Relaxed structures: CuZnH3

In CuZnH3, every Cu atom was replaced by Ag or In. Each began in the structure of CuZnH3, and the atoms and the lattice relaxed within its symmetry.

CuZnH3 (Pm-3m), relaxed in PBE (Quantum ESPRESSO):
{"group": "Pm-3m", "cell": {"a": 3.518}, "sites": [["Cu", "1a", 0, 0, 0], ["H", "3c", 0, 0.5, 0.5], ["Zn", "1b", 0.5, 0.5, 0.5]]}

AgZnH3 (Pm-3m), unstable to distortion according to a learned potential, relaxed in PBE (Quantum ESPRESSO):
{"group": "Pm-3m", "cell": {"a": 3.66}, "sites": [["Ag", "1a", 0, 0, 0], ["H", "3c", 0, 0.5, 0.5], ["Zn", "1b", 0.5, 0.5, 0.5]]}

InZnH3 (Pm-3m), unstable to distortion according to a learned potential, relaxed in PBE (Quantum ESPRESSO):
{"group": "Pm-3m", "cell": {"a": 3.866}, "sites": [["H", "3c", 0, 0.5, 0.5], ["In", "1a", 0, 0, 0], ["Zn", "1b", 0.5, 0.5, 0.5]]}
